Relaxed crystal structures

Fe15Al32 (P4/mmm), relaxed in r2SCAN:
{"group": "P4/mmm", "cell": {"a": 8.46, "c": 8.498}, "sites": [["Fe", "2f", 0, 0.5, 0], ["Fe", "1c", 0.5, 0.5, 0], ["Fe", "4j", 0.251, 0.251, 0], ["Fe", "4m", 0.2509, 0, 0.5], ["Fe", "4o", 0.2497, 0.5, 0.5], ["Al", "2g", 0, 0, 0.3524], ["Al", "4i", 0, 0.5, 0.3451], ["Al", "2h", 0.5, 0.5, 0.3474], ["Al", "8r", 0.2495, 0.2495, 0.3462], ["Al", "8s", 0.2458, 0, 0.1515], ["Al", "8t", 0.2511, 0.5, 0.1531]]}
